Relaxed structures: C2/c Lu2SiO5(20-1) on C2/c Y2SiO5(20-1)

1 cell of Lu2SiO5(20-1) on 1 of Y2SiO5(20-1), with [010] along [010]; the film is strained by +2.5% and +2.1% in the plane and −1.6% along its normal. The learned potential PET-MAD placed the film on the substrate, for up to three pairs of terminations. DFT then relaxed up to 6 Å on each side of the interface, with the rest of the substrate held and the rest of the film rigid, and the same atoms of each slab alone.

The interface (24 Lu, 120 O, 24 Si and 24 Y atoms), relaxed in r2SCAN+rVV10:
192
Lattice="6.704 0 0 -3.352 8.9375 0 0 0 56" pbc="T T F"
O 3.131 0.918 7.418
O 0.349 5.807 7.97
Y -1.746 5.235 8.357
O -1.769 7.508 8.375
O 3.585 3.387 8.452
Y 0.362 7.988 8.546
Si 2.755 1.951 8.57
O 2.525 8.719 8.794
O 1.224 2.347 9.043
Y 5.622 1.935 9.438
O 3.182 6.132 9.389
Si 3.66 7.705 9.366
Y 1.448 4.76 9.525
O 3.427 1.187 9.902
O -0.762 4.146 9.906
O 0.807 6.858 10.523
O -2.512 8.215 10.809
O -0.612 1.834 11.472
Y 1.714 1.258 11.616
O 1.453 3.858 11.796
Y -0.814 4.036 12.142
Si 0.591 7.222 12.076
O 3.839 4.965 12.243
O -0.071 8.68 12.352
O 3.361 2.421 12.699
O -0.438 6.15 12.729
Si 2.741 3.924 12.832
Y -2.503 7.116 12.817
O 1.938 7.293 13.027
Y 5.062 0.92 13.219
O 0.649 0.375 13.428
O -0.982 2.968 14.092
O 2.37 4.363 14.34
O 4.001 6.956 15.005
Y 1.71 6.412 15.213
O 5.29 0.038 15.405
Y 0.849 0.216 15.615
Si -0.611 3.407 15.6
O 2.914 1.182 15.703
O 0.008 4.911 15.733
O -0.008 7.564 16.238
O 0.438 2.356 16.268
Si 3.963 0.131 16.372
Y 2.503 3.322 16.357
O 4.766 3.5 16.567
Y -1.71 6.064 16.759
O 2.703 5.519 16.967
O -2.37 8.112 17.632
O 4.334 0.57 17.879
O 2.703 3.162 18.544
Y 4.994 2.618 18.752
O -1.938 5.182 18.944
Si -2.741 8.551 19.139
Y 2.503 5.36 19.154
O 0.438 6.325 19.242
O -0.008 1.117 19.273
O 0.009 3.771 19.777
O 2.914 7.5 19.808
Si -0.611 5.274 19.911
Y 0.849 8.466 19.896
O -1.414 8.643 20.106
Y 1.71 2.27 20.298
O 4.001 1.725 20.506
O 2.37 4.318 21.171
O -0.982 5.713 21.419
O 0.649 8.306 22.083
Y -1.642 7.761 22.291
O 1.938 1.388 22.483
Y 4.204 1.557 22.698
Si 2.739 4.753 22.68
O -0.438 2.532 22.76
O 3.363 6.253 22.825
O 3.784 3.697 23.348
O 3.335 8.918 23.301
Si 0.605 1.481 23.437
Y -0.854 4.665 23.425
O 1.412 4.848 23.646
Y 1.64 7.41 23.848
O -0.647 6.864 24.036
O 4.36 0.524 24.738
O 0.96 1.922 24.947
O -0.667 4.496 25.61
Y 1.629 3.961 25.826
O 1.378 6.513 26.042
Si 3.938 0.941 26.242
Y -0.891 6.697 26.214
O 3.738 7.666 26.297
O 3.344 2.455 26.359
O -0.509 8.837 26.836
O 3.345 5.12 26.861
Y 0.8 0.867 26.954
Si 2.709 6.614 26.991
O 5.23 0.981 27.264
Y 5.048 3.618 27.377
O 0.635 3.066 27.576
O -0.971 5.662 28.215
O 2.377 7.047 28.515
O 0.646 0.754 29.14
Lu 5.114 0.088 29.375
O 5.357 2.789 29.554
Lu 0.834 2.95 29.692
Si -0.544 6.097 29.712
O 2.909 3.795 29.816
O -0.05 7.648 29.829
O 0.609 5.093 30.276
O 3.478 1.239 30.355
Lu 2.651 5.948 30.43
Si 4.002 2.779 30.474
O -1.861 6.025 30.697
Lu -1.678 8.822 30.782
O 2.794 8.133 31
O 1.059 1.87 31.6
O 4.348 3.226 31.988
O 2.767 5.862 32.553
Lu -1.687 5.206 32.794
O -1.886 7.984 32.893
Si 0.641 2.29 33.105
Lu 2.62 8.057 33.122
O 0.114 3.832 33.21
O 0.575 8.924 33.294
O 6.218 1.277 33.693
O -0.072 6.369 33.781
Lu 4.164 2.131 33.871
Si -0.57 7.922 33.88
O 1.963 2.283 34.088
Lu 1.747 4.952 34.189
O 4.002 4.345 34.428
O 2.378 6.981 35.022
O -0.975 8.379 35.382
O 3.996 2.083 35.978
Lu 1.743 1.472 36.212
O 1.957 4.153 36.314
Lu 4.156 4.307 36.542
Si 2.773 7.444 36.522
O 6.66 0.036 36.631
O -0.503 5.151 36.688
O 3.906 6.455 37.138
O 0.097 2.63 37.182
Si 0.632 4.159 37.294
Lu -0.749 7.301 37.278
O 1.448 7.455 37.502
Lu 5.016 1.199 37.602
O 2.762 0.59 37.84
O 4.384 3.226 38.435
O 1.033 4.617 38.795
O -0.585 7.26 39.389
Lu 1.67 6.647 39.624
O 4.805 0.4 39.726
Si 3.989 3.689 39.935
Lu 2.607 0.547 39.954
O 3.452 5.217 40.042
O 0.563 1.393 40.101
O 2.858 2.698 40.553
O 3.311 7.811 40.596
Si 6.13 0.403 40.707
Lu 0.811 3.543 40.691
O -1.389 3.704 40.914
Lu -1.605 6.373 41.014
O 0.65 5.766 41.254
O -0.974 8.402 41.847
O 5.729 0.863 42.208
O 0.644 3.504 42.803
Lu 5.095 2.893 43.037
O -1.395 5.574 43.139
O 3.271 1.479 43.337
Si -0.579 8.866 43.347
Lu 0.804 5.728 43.367
O 2.882 6.616 43.374
O 3.385 4.076 43.847
O 0.588 7.885 43.912
Si 3.938 5.589 44.061
Lu 2.644 8.706 44.055
O -1.851 8.855 44.409
Lu 1.765 2.627 44.496
O -0.525 1.988 44.66
O 0.902 4.577 45.29
O 4.104 5.993 45.615
O 3.556 2.403 46.094
O 2.588 8.699 46.244
Lu 5.721 1.973 46.639
O -0.169 6.678 46.642
Si 0.311 5.107 46.71
Lu -1.905 8.033 46.656
O 1.235 1.575 47.006
O -0.867 4.11 47.23
Si 2.806 1.825 47.468
Lu 3.692 4.864 47.516
O 3.404 0.298 47.74
O 1.582 5.318 47.707
Lu 1.574 7.559 47.664
O 3.668 6.974 48.123
O 3.236 2.947 48.522

The strained slab of C2/c Lu2SiO5(20-1) alone (24 Lu, 60 O and 12 Si atoms), relaxed in r2SCAN+rVV10:
96
Lattice="6.704 0 0 -3.352 8.9375 0 0 0 33.6" pbc="T T F"
O -0.142 4.889 6.941
O 0.305 0.87 7.356
O 0.057 7.562 7.738
Lu 4.934 0.301 7.81
O 4.953 2.526 7.755
Lu 0.349 2.979 7.916
Si -0.53 6.024 8.003
O 2.482 3.753 8.196
O -2.099 6.276 8.498
Si 3.66 2.753 8.724
O 3.175 1.176 8.775
Lu 2.385 5.891 8.834
Lu -1.907 8.766 8.807
O 2.597 8.09 9.202
O 0.235 5.436 9.358
O 0.751 1.886 9.794
O 4.243 3.292 10.142
O 2.841 5.876 10.782
Lu -1.589 5.232 10.932
O -1.853 7.978 11.004
Si 0.579 2.276 11.356
Lu 2.639 8.094 11.384
O 0.61 8.931 11.519
O 0.021 3.79 11.576
O 6.218 1.243 12.017
O -0.076 6.381 12.043
Lu 4.168 2.178 12.066
Si -0.562 7.938 12.055
O 1.955 2.287 12.267
Lu 1.74 4.957 12.368
O 3.994 4.349 12.607
O 2.37 6.986 13.2
O -0.983 8.383 13.561
O 3.988 2.087 14.157
Lu 1.735 1.476 14.391
O 1.949 4.158 14.493
Lu 4.148 4.311 14.72
Si 2.766 7.449 14.701
O 6.652 0.04 14.81
O -0.51 5.155 14.866
O 3.899 6.459 15.317
O 0.09 2.635 15.36
Si 0.625 4.163 15.473
Lu -0.757 7.305 15.456
O 1.441 7.459 15.681
Lu 5.008 1.203 15.78
O 2.754 0.594 16.019
O 4.377 3.23 16.613
O 1.025 4.621 16.974
O -0.593 7.264 17.568
Lu 1.662 6.651 17.803
O 4.798 0.405 17.905
Lu 2.6 0.551 18.133
Si 3.982 3.693 18.113
O 3.445 5.221 18.221
O 0.555 1.397 18.279
O 2.851 2.702 18.731
O 3.304 7.816 18.775
Si 6.122 0.407 18.886
Lu 0.804 3.547 18.87
O 5.307 3.708 19.092
Lu -1.612 6.378 19.193
O 0.642 5.77 19.432
O -0.982 8.407 20.026
O 5.721 0.867 20.386
O 0.636 3.508 20.982
Lu 5.087 2.897 21.216
O -1.403 5.579 21.318
O 3.263 1.483 21.516
Lu 0.796 5.732 21.545
Si -0.586 8.87 21.526
O 2.874 6.62 21.552
O 3.377 4.08 22.026
O 0.581 7.889 22.09
Si 3.93 5.593 22.24
Lu 2.636 8.71 22.234
O -1.858 8.859 22.587
Lu 1.757 2.631 22.675
O -0.532 1.992 22.839
O 0.894 4.581 23.469
O 4.096 5.997 23.794
O 3.548 2.407 24.273
O 2.58 8.703 24.423
Lu 5.713 1.978 24.818
O -0.176 6.683 24.82
Lu -1.912 8.037 24.835
Si 0.304 5.111 24.889
O 1.227 1.579 25.185
O -0.875 4.114 25.408
Si 2.798 1.829 25.647
Lu 3.684 4.868 25.694
Lu 1.566 7.563 25.843
O 3.397 0.302 25.918
O 1.574 5.322 25.886
O 3.661 6.978 26.302
O 3.228 2.952 26.7
